Relaxed structures: Fm-3m TaN(100) on I-42d AgInTe2(001)

9 cells of TaN(100) on 2 of AgInTe2(001), with [01-1] along [110]; the film is strained by −1.3% and −1.3% in the plane and +0.9% along its normal. The learned potential PET-MAD placed the film on the substrate, for up to three pairs of terminations. DFT then relaxed up to 6 Å on each side of the interface, with the rest of the substrate held and the rest of the film rigid, and the same atoms of each slab alone.

The strained slab of Fm-3m TaN(100) alone (54 N and 54 Ta atoms), relaxed in r2SCAN+rVV10:
108
Lattice="6.4964 6.4964 0 -6.4964 6.4964 0 0 0 25.6" pbc="T T F"
N -0.726 0.997 6.93
N -2.892 3.162 6.931
N 1.439 3.162 6.931
N -5.057 5.327 6.928
N -0.727 5.327 6.928
N 3.604 5.327 6.928
N -2.891 7.494 6.93
N 1.439 7.494 6.93
N -0.726 9.658 6.931
Ta -0.726 3.164 7.328
Ta -2.889 5.329 7.329
Ta 1.441 5.329 7.329
Ta -5.057 7.491 7.328
Ta -0.726 7.491 7.329
Ta 3.604 7.491 7.328
Ta -2.891 9.661 7.328
Ta 1.44 9.661 7.328
Ta -0.724 11.826 7.329
Ta -0.749 0.992 9.258
Ta -2.915 3.155 9.258
Ta 1.416 3.155 9.258
Ta -5.08 5.32 9.258
Ta -0.749 5.32 9.258
Ta 3.582 5.32 9.258
Ta -2.915 7.489 9.258
Ta 1.416 7.489 9.257
Ta -0.749 9.651 9.258
N -0.75 3.156 9.502
N -2.915 5.322 9.502
N 1.416 5.322 9.502
N -5.081 7.486 9.502
N -0.75 7.486 9.502
N 3.581 7.486 9.501
N -2.916 9.653 9.502
N 1.415 9.653 9.502
N -0.749 11.818 9.502
N -0.703 0.993 11.472
N -2.869 3.158 11.473
N 1.462 3.158 11.473
N -5.031 5.324 11.472
N -0.7 5.324 11.472
N 3.631 5.324 11.472
N -2.869 7.49 11.473
N 1.462 7.49 11.472
N -0.703 9.655 11.473
Ta -0.684 3.163 11.848
Ta -2.849 5.328 11.848
Ta 1.482 5.328 11.848
Ta -5.016 7.492 11.848
Ta -0.685 7.492 11.848
Ta 3.646 7.492 11.848
Ta -2.85 9.66 11.848
Ta 1.481 9.659 11.848
Ta -0.683 11.824 11.848
Ta 1.116 3.125 13.805
Ta -1.049 5.291 13.805
Ta 3.282 5.291 13.805
Ta -3.215 7.456 13.805
Ta 1.116 7.456 13.805
Ta 5.447 7.456 13.805
Ta -1.049 9.622 13.805
Ta 3.282 9.622 13.805
Ta 1.116 11.787 13.805
N -1.056 3.125 14.051
N -3.221 5.29 14.051
N 1.11 5.29 14.051
N -5.387 7.456 14.051
N -1.056 7.456 14.051
N 3.275 7.456 14.051
N -3.221 9.621 14.051
N 1.11 9.621 14.051
N -1.056 11.787 14.051
N 1.153 3.145 16.044
N -1.013 5.31 16.044
N 3.318 5.31 16.044
N -3.178 7.476 16.044
N 1.153 7.476 16.044
N 5.484 7.476 16.044
N -1.013 9.641 16.044
N 3.318 9.641 16.044
N 1.153 11.806 16.044
Ta -1.012 3.143 16.307
Ta -3.177 5.309 16.307
Ta 1.154 5.309 16.307
Ta -5.343 7.474 16.307
Ta -1.012 7.474 16.307
Ta 3.319 7.474 16.307
Ta -3.177 9.64 16.307
Ta 1.154 9.64 16.307
Ta -1.012 11.805 16.307
Ta 1.128 3.126 18.24
Ta -1.037 5.291 18.24
Ta 3.294 5.291 18.24
Ta -3.202 7.457 18.24
Ta 1.129 7.457 18.24
Ta 5.46 7.457 18.24
Ta -1.037 9.622 18.24
Ta 3.294 9.622 18.24
Ta 1.129 11.788 18.24
N -1.036 3.127 18.613
N -3.202 5.293 18.613
N 1.129 5.293 18.613
N -5.367 7.458 18.613
N -1.036 7.458 18.613
N 3.295 7.458 18.613
N -3.202 9.623 18.613
N 1.129 9.623 18.613
N -1.036 11.789 18.613
